Relaxed structures from a DFT study of these cases:
- a 2-atom Bi cluster on bare α-Al2O3(0001)
- a single Bi adatom on bare α-Al2O3(0001)
- a 3-atom Bi cluster on bare α-Al2O3(0001)
- a 4-atom Bi cluster on bare α-Al2O3(0001)
- a 5-atom Bi cluster on bare α-Al2O3(0001)
- a 6-atom Bi cluster on bare α-Al2O3(0001)

They can include metastable forms and reference structures, such as a clean host or a free molecule. Learned potentials proposed many of the starting structures, and made any amorphous part.

A slab (Al56Bi5O84, net moment 1 μB), relaxed in PBEsol with the first 35 atoms held:
145
Lattice="12.5758 0 0 -6.2879 10.891 0 0 0 25.3" pbc="T T F"
Al 0.001 0 2
Al 8.085 1.556 2
Al 3.594 3.112 2
Al -0.897 4.668 2
Al 7.187 6.224 2
Al 2.696 7.78 2
Al -1.796 9.336 2
O 11.002 0.59 2.137
O 1.299 1.069 2.137
O 3.871 1.453 2.137
O 6.511 2.146 2.137
O 9.383 2.625 2.137
O -0.621 3.009 2.137
O 2.019 3.702 2.137
O 4.892 4.181 2.137
O 7.464 4.565 2.137
O -2.472 5.258 2.137
O 0.401 5.737 2.137
O 2.972 6.121 2.137
O 5.612 6.814 2.137
O -4.091 7.293 2.137
O -1.519 7.677 2.137
O 1.121 8.369 2.137
O 3.994 8.848 2.137
O 6.565 9.233 2.137
O -3.37 9.925 2.137
O -0.498 10.404 2.137
O 2.074 10.789 2.137
Al 5.39 1.038 3.002
Al 0.899 2.593 3.002
Al 8.984 4.149 3.002
Al 4.492 5.705 3.002
Al 0.001 7.261 3.002
Al -4.49 8.817 3.002
Al 3.594 10.373 3.002
Al 2.695 0.521 3.299
Al 10.785 2.069 3.293
Al 6.28 3.632 3.295
Al 1.801 5.186 3.297
Al -2.688 6.749 3.292
Al 5.388 8.3 3.297
Al 0.896 9.849 3.296
O 4.273 0.059 4.293
O 6.787 0.551 4.289
O 9.587 0.957 4.311
O -0.222 1.624 4.288
O 2.303 2.112 4.287
O 5.109 2.486 4.288
O 7.874 3.169 4.299
O 10.382 3.684 4.288
O 0.622 4.043 4.281
O 3.394 4.734 4.281
O 5.916 5.223 4.308
O 8.69 5.604 4.301
O -1.133 6.272 4.304
O 1.394 6.777 4.287
O 4.214 7.159 4.292
O 6.968 7.85 4.287
O -3.096 8.336 4.287
O -0.293 8.707 4.288
O 2.485 9.409 4.286
O 4.995 9.904 4.291
O -4.776 10.265 4.286
Al 0.009 0.007 5.19
Al 8.052 1.535 5.204
Al 3.595 3.114 5.188
Al -0.86 4.653 5.182
Al 7.179 6.26 5.203
Al 2.693 7.777 5.184
Al -1.803 9.329 5.191
Al 8.985 4.154 5.487
Al 5.377 1.029 5.606
Al 0.912 2.59 5.639
Al 4.492 5.696 5.623
Al 0 7.269 5.635
Al -4.493 8.833 5.598
Al 3.598 10.372 5.597
O 8.39 0.131 6.515
O 11.171 0.485 6.495
O 1.112 0.95 6.467
O 3.88 1.653 6.497
O 6.686 2.021 6.494
O -0.637 3.237 6.467
O 2.217 3.61 6.459
O 4.724 4.071 6.497
O 0.171 5.632 6.49
O 2.974 6.329 6.479
O 5.81 6.688 6.499
O 8.293 7.209 6.5
O -1.54 7.874 6.479
O 1.317 8.276 6.456
O 3.819 8.762 6.5
O 6.579 9.434 6.508
O -3.207 9.805 6.516
O -0.683 10.3 6.493
O 9.222 2.643 6.583
O 7.55 4.729 6.576
O -2.377 5.102 6.598
Al 2.683 0.539 7.515
Al 10.846 2.064 7.494
Al 1.786 5.177 7.499
Al -2.695 6.778 7.493
Al 5.384 8.303 7.508
Al 0.887 9.819 7.51
Al 6.248 3.609 7.559
Al 0.017 0.036 7.792
Al 8.064 1.545 7.834
Al 3.559 3.108 7.778
Al -0.832 4.681 7.806
Al 7.167 6.24 7.834
Al 2.67 7.761 7.769
Al -1.775 9.318 7.788
Al 8.946 4.148 8.04
O -0.368 1.575 8.625
O 2.444 2.009 8.621
O 7.689 3.099 8.631
O 0.651 4.204 8.621
O 3.186 4.638 8.646
O 8.734 5.79 8.625
O 1.538 6.662 8.604
O 4.206 7.369 8.648
O -0.265 8.868 8.61
O 2.287 9.293 8.65
O 6.955 0.424 8.676
O 9.627 1.157 8.66
O 5.085 2.689 8.677
O -2.042 3.588 8.674
O 6.038 5.124 8.676
O -1.279 6.218 8.732
O 6.775 7.757 8.685
O -2.916 8.217 8.677
Al -4.499 8.841 8.723
O 5.187 9.793 8.653
Al 3.596 10.366 8.718
O -4.769 10.505 8.675
O -2.211 10.835 8.662
Al 5.371 1.022 8.794
Al 4.464 5.715 8.939
Al 0.929 2.586 9.246
Al 0.073 7.303 9.279
Bi -2.395 6.213 10.943
Bi 10.517 3.225 10.985
Bi 2.093 5.3 11.634
Bi 0.663 2.774 12.006
Bi 0.058 7.351 12.085

A slab (Al56Bi5O84, net moment 1 μB), relaxed in rev-vdW-DF2 with the first 35 atoms held:
145
Lattice="12.5758 0 0 -6.2879 10.891 0 0 0 25.3" pbc="T T F"
Al 0.001 0 2
Al 8.085 1.556 2
Al 3.594 3.112 2
Al -0.897 4.668 2
Al 7.187 6.224 2
Al 2.696 7.78 2
Al -1.796 9.336 2
O 11.002 0.59 2.137
O 1.299 1.069 2.137
O 3.871 1.453 2.137
O 6.511 2.146 2.137
O 9.383 2.625 2.137
O -0.621 3.009 2.137
O 2.019 3.702 2.137
O 4.892 4.181 2.137
O 7.464 4.565 2.137
O -2.472 5.258 2.137
O 0.401 5.737 2.137
O 2.972 6.121 2.137
O 5.612 6.814 2.137
O -4.091 7.293 2.137
O -1.519 7.677 2.137
O 1.121 8.369 2.137
O 3.994 8.848 2.137
O 6.565 9.233 2.137
O -3.37 9.925 2.137
O -0.498 10.404 2.137
O 2.074 10.789 2.137
Al 5.39 1.038 3.002
Al 0.899 2.593 3.002
Al 8.984 4.149 3.002
Al 4.492 5.705 3.002
Al 0.001 7.261 3.002
Al -4.49 8.817 3.002
Al 3.594 10.373 3.002
Al 2.695 0.521 3.307
Al 10.785 2.068 3.301
Al 6.28 3.632 3.303
Al 1.802 5.186 3.305
Al -2.688 6.749 3.301
Al 5.388 8.3 3.305
Al 0.896 9.849 3.304
O 4.272 0.06 4.3
O 6.787 0.55 4.297
O 9.586 0.959 4.321
O -0.222 1.623 4.297
O 2.303 2.113 4.295
O 5.11 2.488 4.297
O 7.874 3.168 4.31
O 10.384 3.683 4.301
O 0.622 4.045 4.291
O 3.393 4.732 4.291
O 5.918 5.222 4.319
O 8.691 5.604 4.312
O -1.134 6.27 4.315
O 1.395 6.777 4.297
O 4.214 7.158 4.3
O 6.968 7.85 4.296
O -3.095 8.336 4.297
O -0.293 8.707 4.297
O 2.483 9.407 4.296
O 4.994 9.903 4.299
O -4.777 10.267 4.296
Al 0.006 0.006 5.201
Al 8.049 1.532 5.214
Al 3.596 3.113 5.2
Al -0.859 4.653 5.197
Al 7.18 6.262 5.214
Al 2.694 7.776 5.197
Al -1.802 9.332 5.201
Al 8.986 4.152 5.504
Al 5.377 1.03 5.626
Al 4.493 5.696 5.64
Al 0 7.269 5.649
Al -4.493 8.835 5.621
Al 3.596 10.371 5.619
Al 0.913 2.59 5.653
O 8.383 0.132 6.531
O 11.173 0.488 6.51
O 1.114 0.951 6.488
O 3.877 1.654 6.511
O 6.689 2.023 6.512
O -0.634 3.236 6.49
O 2.213 3.611 6.48
O 4.726 4.07 6.515
O 0.174 5.634 6.513
O 2.973 6.326 6.496
O 5.812 6.69 6.52
O 8.293 7.205 6.514
O -1.54 7.872 6.5
O 1.315 8.276 6.477
O 3.82 8.756 6.516
O 6.571 9.436 6.524
O -3.2 9.812 6.529
O -0.68 10.298 6.508
O 9.226 2.641 6.609
O 7.551 4.724 6.6
O -2.375 5.105 6.622
Al 2.686 0.539 7.531
Al 10.847 2.058 7.51
Al 1.79 5.177 7.525
Al -2.699 6.782 7.509
Al 5.383 8.304 7.525
Al 0.887 9.821 7.525
Al 6.246 3.607 7.577
Al 0.015 0.032 7.812
Al 3.56 3.107 7.801
Al -0.83 4.684 7.834
Al 2.675 7.759 7.791
Al -1.776 9.324 7.807
Al 8.063 1.54 7.854
Al 7.164 6.243 7.856
Al 8.945 4.148 8.074
O 2.445 2.008 8.645
O 1.541 6.665 8.631
O -0.266 8.87 8.633
O 6.951 0.426 8.708
O 9.625 1.147 8.691
O -0.367 1.572 8.65
O 5.084 2.683 8.707
O 7.69 3.094 8.659
O -2.045 3.59 8.71
O 0.651 4.202 8.655
O 3.193 4.639 8.672
O 6.035 5.127 8.703
O 8.732 5.793 8.651
O 4.208 7.363 8.677
O 6.78 7.761 8.717
O -2.92 8.225 8.703
O 2.292 9.292 8.68
O 5.182 9.795 8.686
O -4.77 10.499 8.703
O -2.205 10.838 8.695
O -1.277 6.222 8.772
Al 3.595 10.362 8.841
Al 5.373 1.023 8.899
Al -4.499 8.842 8.855
Al 4.464 5.714 9.015
Al 0.932 2.582 9.271
Al 0.08 7.309 9.306
Bi 10.488 3.207 11.033
Bi -2.405 6.233 10.998
Bi 2.154 5.29 11.759
Bi 0.671 2.733 12.053
Bi 0.087 7.385 12.13

A slab (Al56Bi5O84, net moment 1 μB), relaxed in PBEsol with the first 35 atoms held:
145
Lattice="12.5758 0 0 -6.2879 10.891 0 0 0 25.3" pbc="T T F"
Al 0.001 0 2
Al 8.085 1.556 2
Al 3.594 3.112 2
Al -0.897 4.668 2
Al 7.187 6.224 2
Al 2.696 7.78 2
Al -1.796 9.336 2
O 11.002 0.59 2.137
O 1.299 1.069 2.137
O 3.871 1.453 2.137
O 6.511 2.146 2.137
O 9.383 2.625 2.137
O -0.621 3.009 2.137
O 2.019 3.702 2.137
O 4.892 4.181 2.137
O 7.464 4.565 2.137
O -2.472 5.258 2.137
O 0.401 5.737 2.137
O 2.972 6.121 2.137
O 5.612 6.814 2.137
O -4.091 7.293 2.137
O -1.519 7.677 2.137
O 1.121 8.369 2.137
O 3.994 8.848 2.137
O 6.565 9.233 2.137
O -3.37 9.925 2.137
O -0.498 10.404 2.137
O 2.074 10.789 2.137
Al 5.39 1.038 3.002
Al 0.899 2.593 3.002
Al 8.984 4.149 3.002
Al 4.492 5.705 3.002
Al 0.001 7.261 3.002
Al -4.49 8.817 3.002
Al 3.594 10.373 3.002
Al 2.694 0.517 3.3
Al 10.784 2.069 3.295
Al 6.283 3.632 3.291
Al 1.802 5.186 3.299
Al -2.692 6.75 3.293
Al 5.389 8.301 3.296
Al 0.897 9.851 3.298
O 4.279 0.066 4.289
O 6.789 0.553 4.291
O 9.589 0.952 4.307
O -0.215 1.622 4.293
O 2.307 2.116 4.301
O 5.108 2.484 4.287
O 7.872 3.165 4.293
O 10.39 3.675 4.295
O 0.622 4.046 4.296
O 3.382 4.731 4.29
O 5.912 5.219 4.294
O 8.692 5.594 4.278
O -1.126 6.272 4.311
O 1.39 6.782 4.291
O 4.207 7.157 4.289
O 6.971 7.856 4.274
O -3.088 8.334 4.287
O -0.293 8.71 4.297
O 2.474 9.402 4.296
O 4.984 9.905 4.285
O -4.775 10.275 4.287
Al 8.064 1.54 5.206
Al 3.605 3.115 5.198
Al -0.873 4.653 5.212
Al 7.186 6.26 5.168
Al 2.693 7.774 5.192
Al -1.808 9.338 5.199
Al -6.287 10.89 5.195
Al 8.985 4.152 5.492
Al 5.378 1.027 5.588
Al 0.915 2.589 5.609
Al 4.492 5.704 5.629
Al -0.007 7.26 5.598
Al -4.494 8.828 5.635
Al 3.599 10.375 5.601
O 8.379 0.122 6.507
O 11.167 0.487 6.512
O 1.12 0.977 6.506
O 3.898 1.649 6.528
O 6.673 2.018 6.5
O -0.594 3.22 6.5
O 2.203 3.596 6.515
O 4.716 4.061 6.47
O 7.551 4.721 6.549
O 0.194 5.647 6.525
O 2.966 6.335 6.476
O 5.817 6.698 6.452
O 8.303 7.172 6.453
O -1.515 7.873 6.512
O 1.278 8.254 6.505
O 3.809 8.757 6.5
O 6.548 9.453 6.46
O -3.178 9.82 6.474
O -0.684 10.321 6.514
O 9.195 2.614 6.563
O -2.375 5.109 6.558
Al 2.682 0.493 7.527
Al 6.261 3.627 7.49
Al 1.834 5.193 7.532
Al -2.724 6.789 7.518
Al 5.409 8.29 7.501
Al 0.886 9.842 7.515
Al 10.816 2.062 7.551
Al 8.072 1.542 7.832
Al 3.6 3.14 7.804
Al -0.879 4.661 7.835
Al 7.169 6.265 7.763
Al 2.717 7.76 7.785
Al -1.848 9.325 7.809
Al -6.265 10.856 7.794
Al 8.99 4.121 8.084
Al 5.37 1.022 8.637
O 7.678 3.106 8.63
O -2.034 3.556 8.628
O 6.037 5.127 8.583
O 8.701 5.775 8.631
O 4.234 7.345 8.634
O 6.805 7.775 8.595
O -4.757 10.438 8.643
O 6.96 0.431 8.673
O 9.608 1.135 8.664
O -0.385 1.5 8.675
O 2.498 2.002 8.67
O 5.123 2.707 8.678
O 0.649 4.255 8.682
O 3.241 4.671 8.672
O -1.321 6.199 8.671
O 1.586 6.666 8.666
Al 0.001 7.266 8.696
O -2.981 8.228 8.66
O -0.301 8.929 8.658
O 2.283 9.287 8.651
O 5.178 9.764 8.664
Al 3.596 10.357 8.726
O -2.224 10.844 8.678
Al 0.914 2.581 8.778
Al 4.518 5.732 9.158
Al -4.53 8.816 9.221
Bi 6.487 4.138 11.141
Bi 8.922 5.799 11.173
Bi 7.55 8.325 12.001
Bi 4.992 6.717 12.069
Bi 7.014 5.385 13.851

A slab (Al56Bi5O84, net moment 1 μB), relaxed in rev-vdW-DF2 with the first 35 atoms held:
145
Lattice="12.5758 0 0 -6.2879 10.891 0 0 0 25.3" pbc="T T F"
Al 0.001 0 2
Al 8.085 1.556 2
Al 3.594 3.112 2
Al -0.897 4.668 2
Al 7.187 6.224 2
Al 2.696 7.78 2
Al -1.796 9.336 2
O 11.002 0.59 2.137
O 1.299 1.069 2.137
O 3.871 1.453 2.137
O 6.511 2.146 2.137
O 9.383 2.625 2.137
O -0.621 3.009 2.137
O 2.019 3.702 2.137
O 4.892 4.181 2.137
O 7.464 4.565 2.137
O -2.472 5.258 2.137
O 0.401 5.737 2.137
O 2.972 6.121 2.137
O 5.612 6.814 2.137
O -4.091 7.293 2.137
O -1.519 7.677 2.137
O 1.121 8.369 2.137
O 3.994 8.848 2.137
O 6.565 9.233 2.137
O -3.37 9.925 2.137
O -0.498 10.404 2.137
O 2.074 10.789 2.137
Al 5.39 1.038 3.002
Al 0.899 2.593 3.002
Al 8.984 4.149 3.002
Al 4.492 5.705 3.002
Al 0.001 7.261 3.002
Al -4.49 8.817 3.002
Al 3.594 10.373 3.002
Al 2.694 0.518 3.309
Al 10.784 2.067 3.303
Al 6.281 3.631 3.299
Al 1.803 5.186 3.306
Al -2.691 6.75 3.3
Al 5.388 8.302 3.304
Al 0.897 9.851 3.305
O 4.277 0.064 4.298
O 6.788 0.552 4.298
O 9.587 0.956 4.32
O -0.218 1.623 4.301
O 2.305 2.117 4.307
O 5.108 2.485 4.296
O 7.873 3.168 4.304
O 10.391 3.678 4.307
O 0.623 4.047 4.302
O 3.384 4.729 4.3
O 5.916 5.216 4.307
O 8.691 5.597 4.291
O -1.128 6.268 4.322
O 1.392 6.78 4.301
O 4.208 7.156 4.296
O 6.971 7.855 4.284
O -3.088 8.333 4.298
O -0.292 8.708 4.302
O 2.474 9.403 4.303
O 4.985 9.906 4.294
O -4.776 10.275 4.298
Al -0.001 0.001 5.206
Al 8.055 1.538 5.217
Al 3.604 3.11 5.21
Al -0.863 4.651 5.218
Al 7.183 6.263 5.18
Al 2.696 7.777 5.201
Al -1.804 9.338 5.206
Al 8.986 4.153 5.5
Al 5.374 1.028 5.623
Al 0.915 2.587 5.63
Al 4.489 5.698 5.646
Al -0.003 7.26 5.621
Al 3.597 10.377 5.626
Al -4.494 8.83 5.651
O 8.371 0.124 6.526
O 11.17 0.493 6.527
O 1.119 0.974 6.521
O 3.879 1.653 6.534
O 6.679 2.022 6.513
O -0.602 3.222 6.514
O 2.2 3.6 6.531
O 4.719 4.059 6.495
O 0.191 5.64 6.541
O 2.962 6.331 6.494
O 5.816 6.694 6.469
O 8.304 7.167 6.48
O -1.519 7.873 6.519
O 1.285 8.258 6.52
O 3.811 8.754 6.512
O 6.547 9.451 6.482
O -3.179 9.822 6.495
O -0.682 10.306 6.525
O 9.202 2.621 6.586
O 7.566 4.719 6.593
O -2.392 5.117 6.594
Al 2.682 0.498 7.54
Al 6.257 3.619 7.534
Al 1.833 5.189 7.548
Al -2.715 6.802 7.519
Al 5.405 8.291 7.519
Al 0.885 9.84 7.525
Al 10.817 2.059 7.569
Al 3.596 3.134 7.822
Al 7.15 6.267 7.79
Al 2.717 7.761 7.801
Al -1.842 9.329 7.822
Al -6.265 10.859 7.815
Al 8.063 1.537 7.854
Al -0.878 4.659 7.852
Al 8.982 4.104 8.077
O 6.035 5.13 8.617
O 4.234 7.336 8.647
O 6.809 7.781 8.623
O 6.953 0.427 8.712
O 9.603 1.128 8.692
O -0.382 1.504 8.706
O 2.49 2.004 8.703
O 5.111 2.694 8.712
O 7.679 3.097 8.658
O -2.04 3.561 8.652
O 0.643 4.25 8.716
O 3.24 4.668 8.695
O 8.696 5.764 8.695
O -1.319 6.201 8.703
O 1.582 6.669 8.694
O -2.981 8.228 8.671
O -0.302 8.922 8.688
O 2.287 9.287 8.682
O 5.172 9.77 8.694
O -4.756 10.439 8.664
O -2.217 10.845 8.709
Al 5.371 1.021 8.842
Al 0.002 7.265 8.833
Al 3.593 10.355 8.847
Al 0.912 2.582 8.89
Al 4.516 5.726 9.207
Al -4.525 8.824 9.267
Bi 9.032 5.75 11.014
Bi 6.464 4.181 11.38
Bi 4.932 6.865 12.014
Bi 7.683 8.242 12.028
Bi 6.427 5.368 14.137

A slab (Al56Bi6O84), relaxed in r2SCAN+rVV10 with the first 35 atoms held:
146
Lattice="12.5758 0 0 -6.2879 10.891 0 0 0 25.3" pbc="T T F"
Al 0.001 0 2
Al 8.085 1.556 2
Al 3.594 3.112 2
Al -0.897 4.668 2
Al 7.187 6.224 2
Al 2.696 7.78 2
Al -1.796 9.336 2
O 11.002 0.59 2.137
O 1.299 1.069 2.137
O 3.871 1.453 2.137
O 6.511 2.146 2.137
O 9.383 2.625 2.137
O -0.621 3.009 2.137
O 2.019 3.702 2.137
O 4.892 4.181 2.137
O 7.464 4.565 2.137
O -2.472 5.258 2.137
O 0.401 5.737 2.137
O 2.972 6.121 2.137
O 5.612 6.814 2.137
O -4.091 7.293 2.137
O -1.519 7.677 2.137
O 1.121 8.369 2.137
O 3.994 8.848 2.137
O 6.565 9.233 2.137
O -3.37 9.925 2.137
O -0.498 10.404 2.137
O 2.074 10.789 2.137
Al 5.39 1.038 3.002
Al 0.899 2.593 3.002
Al 8.984 4.149 3.002
Al 4.492 5.705 3.002
Al 0.001 7.261 3.002
Al -4.49 8.817 3.002
Al 3.594 10.373 3.002
Al 2.701 0.519 3.282
Al 10.785 2.084 3.277
Al 6.289 3.635 3.284
Al 1.794 5.182 3.284
Al -2.696 6.743 3.29
Al 5.397 8.289 3.279
Al 0.889 9.854 3.282
O 4.295 0.065 4.277
O 6.818 0.555 4.302
O 9.584 0.927 4.283
O -0.235 1.599 4.287
O 2.296 2.113 4.277
O 5.111 2.49 4.284
O 7.866 3.182 4.276
O 10.378 3.668 4.276
O 0.603 4.04 4.277
O 3.382 4.74 4.278
O 5.886 5.24 4.275
O 8.697 5.599 4.276
O -1.112 6.289 4.282
O 1.395 6.777 4.28
O 4.193 7.18 4.3
O 6.968 7.842 4.281
O -3.084 8.337 4.286
O -0.285 8.712 4.29
O 2.483 9.389 4.287
O 4.995 9.908 4.274
O -4.763 10.262 4.267
Al 8.083 1.602 5.181
Al 3.593 3.113 5.175
Al -0.91 4.667 5.177
Al 7.194 6.22 5.184
Al 2.658 7.754 5.186
Al -1.796 9.34 5.194
Al -6.238 10.872 5.152
Al 3.596 10.372 5.452
Al 5.396 1.031 5.595
Al 0.897 2.6 5.61
Al 8.983 4.172 5.625
Al 4.495 5.705 5.581
Al -0.025 7.252 5.598
Al -4.472 8.802 5.625
O 1.067 0.957 6.445
O -0.637 3.212 6.447
O 2.209 3.605 6.44
O 6.548 9.454 6.439
O 3.885 1.66 6.466
O 6.713 2.016 6.485
O 9.194 2.505 6.457
O 4.715 4.101 6.488
O 7.455 4.783 6.46
O -2.282 5.154 6.472
O 0.212 5.638 6.487
O 2.993 6.353 6.494
O 5.778 6.707 6.478
O 8.298 7.175 6.467
O -1.515 7.878 6.513
O 1.29 8.241 6.479
O 3.824 8.857 6.546
O -3.175 9.825 6.455
O -0.667 10.31 6.498
O 8.475 0.049 6.58
O 11.073 0.42 6.576
Al 10.779 2.136 7.44
Al 5.464 8.273 7.448
Al 2.68 0.512 7.476
Al 6.318 3.655 7.492
Al 1.766 5.144 7.489
Al -2.726 6.739 7.526
Al 0.86 9.829 7.542
Al 3.576 3.1 7.746
Al 0.043 0 7.753
Al 8.083 1.609 7.804
Al -0.922 4.65 7.761
Al 7.228 6.237 7.786
Al 2.663 7.753 7.794
Al -1.855 9.322 7.792
Al 3.551 10.348 7.949
O 6.966 0.466 8.636
O 9.647 1.096 8.626
O -0.398 1.538 8.619
O 2.43 2.005 8.55
O 5.115 2.705 8.611
O 7.724 3.125 8.623
O 10.512 3.548 8.611
O 0.603 4.196 8.591
O 3.179 4.627 8.621
O 6.081 5.133 8.633
O 8.718 5.774 8.63
O 1.553 6.648 8.648
O 4.231 7.357 8.612
O 6.822 7.792 8.605
O -2.987 8.239 8.648
O 2.312 9.307 8.592
O 5.114 9.779 8.621
O -4.759 10.444 8.562
O -2.204 10.869 8.633
Al 4.493 5.68 8.708
O -1.309 6.165 8.669
O -0.308 8.909 8.656
Al 5.382 1.045 8.771
Al -0.022 7.249 8.789
Al 0.932 2.594 9.155
Al 8.985 4.173 9.196
Al -4.509 8.862 9.226
Bi 10.749 1.231 10.752
Bi 4.763 9.01 10.851
Bi 0.959 2.126 11.904
Bi -0.85 4.553 11.86
Bi 9.055 3.57 11.985
Bi -5.262 9.683 11.951

A slab (Al56Bi6O84), relaxed in r2SCAN+rVV10 with the first 35 atoms held:
146
Lattice="12.5758 0 0 -6.2879 10.891 0 0 0 25.3" pbc="T T F"
Al 0.001 0 2
Al 8.085 1.556 2
Al 3.594 3.112 2
Al -0.897 4.668 2
Al 7.187 6.224 2
Al 2.696 7.78 2
Al -1.796 9.336 2
O 11.002 0.59 2.137
O 1.299 1.069 2.137
O 3.871 1.453 2.137
O 6.511 2.146 2.137
O 9.383 2.625 2.137
O -0.621 3.009 2.137
O 2.019 3.702 2.137
O 4.892 4.181 2.137
O 7.464 4.565 2.137
O -2.472 5.258 2.137
O 0.401 5.737 2.137
O 2.972 6.121 2.137
O 5.612 6.814 2.137
O -4.091 7.293 2.137
O -1.519 7.677 2.137
O 1.121 8.369 2.137
O 3.994 8.848 2.137
O 6.565 9.233 2.137
O -3.37 9.925 2.137
O -0.498 10.404 2.137
O 2.074 10.789 2.137
Al 5.39 1.038 3.002
Al 0.899 2.593 3.002
Al 8.984 4.149 3.002
Al 4.492 5.705 3.002
Al 0.001 7.261 3.002
Al -4.49 8.817 3.002
Al 3.594 10.373 3.002
Al 2.693 0.521 3.283
Al 10.777 2.07 3.285
Al 6.29 3.63 3.285
Al 1.801 5.18 3.278
Al -2.701 6.742 3.279
Al 5.393 8.301 3.283
Al 0.905 9.861 3.279
O 4.273 0.07 4.279
O 6.782 0.563 4.274
O 9.586 0.928 4.275
O -0.209 1.627 4.275
O 2.299 2.127 4.28
O 5.099 2.492 4.281
O 7.868 3.172 4.282
O 10.381 3.668 4.277
O 0.605 4.066 4.297
O 3.378 4.73 4.28
O 5.897 5.227 4.283
O 8.698 5.601 4.28
O -1.107 6.279 4.282
O 1.405 6.794 4.279
O 4.214 7.147 4.271
O 6.984 7.838 4.279
O -3.068 8.338 4.297
O -0.297 8.713 4.281
O 2.462 9.379 4.291
O 4.992 9.892 4.276
O -4.774 10.268 4.281
Al 12.571 0.002 5.18
Al 8.081 1.549 5.185
Al 3.595 3.115 5.18
Al -0.927 4.648 5.192
Al 7.19 6.221 5.184
Al 2.733 7.764 5.175
Al -1.796 9.371 5.188
Al 0.002 7.264 5.465
Al 5.393 1.049 5.592
Al 0.896 2.595 5.588
Al 8.974 4.138 5.591
Al 4.505 5.702 5.594
Al -4.492 8.812 5.59
Al 3.586 10.377 5.627
O 8.334 0.109 6.449
O 11.196 0.496 6.438
O 3.782 8.722 6.443
O 1.119 0.983 6.48
O 3.877 1.665 6.485
O 6.677 2.037 6.487
O 9.197 2.528 6.48
O -0.602 3.242 6.49
O 2.194 3.599 6.482
O 4.706 4.086 6.484
O 7.474 4.772 6.484
O -2.299 5.133 6.474
O 0.229 5.736 6.535
O 2.983 6.331 6.468
O 5.792 6.706 6.48
O 8.311 7.194 6.49
O -1.434 7.84 6.541
O 6.58 9.436 6.471
O -3.182 9.801 6.483
O -0.692 10.316 6.482
O 1.196 8.206 6.561
Al 2.679 0.529 7.483
Al 10.758 2.035 7.501
Al 6.296 3.624 7.485
Al 1.835 5.181 7.47
Al -2.713 6.718 7.525
Al 5.376 8.32 7.486
Al 0.924 9.894 7.531
Al 8.109 1.531 7.774
Al 3.599 3.118 7.765
Al -0.919 4.651 7.802
Al 7.178 6.227 7.764
Al 2.732 7.825 7.788
Al -1.808 9.367 7.784
Al 6.245 10.882 7.761
Al -0.012 7.271 8.005
O 9.615 1.084 8.594
O -0.403 1.525 8.627
O 2.476 2.014 8.632
O 5.109 2.713 8.642
O 7.683 3.063 8.632
O 0.637 4.253 8.619
O 3.203 4.651 8.641
O 6.073 5.11 8.636
O 8.696 5.793 8.644
O -1.272 6.216 8.583
O 1.552 6.684 8.593
O 4.225 7.352 8.631
O 6.778 7.748 8.635
O -2.933 8.24 8.625
O -0.279 8.899 8.605
O 2.328 9.346 8.597
O 5.113 9.785 8.568
O -4.784 10.483 8.617
O -2.204 10.878 8.65
O 6.952 0.461 8.65
O -2.03 3.544 8.651
Al 5.384 1.059 8.812
Al 0.895 2.587 8.777
Al 8.972 4.133 8.813
Al -4.51 8.826 8.793
Al 4.512 5.705 8.861
Al 3.601 10.368 9.242
Bi 1.373 6.33 11.045
Bi -0.451 8.574 11.289
Bi 3.943 10.371 11.962
Bi 3.779 7.436 12.403
Bi 1.098 10.63 12.749
Bi 1.173 7.844 13.966
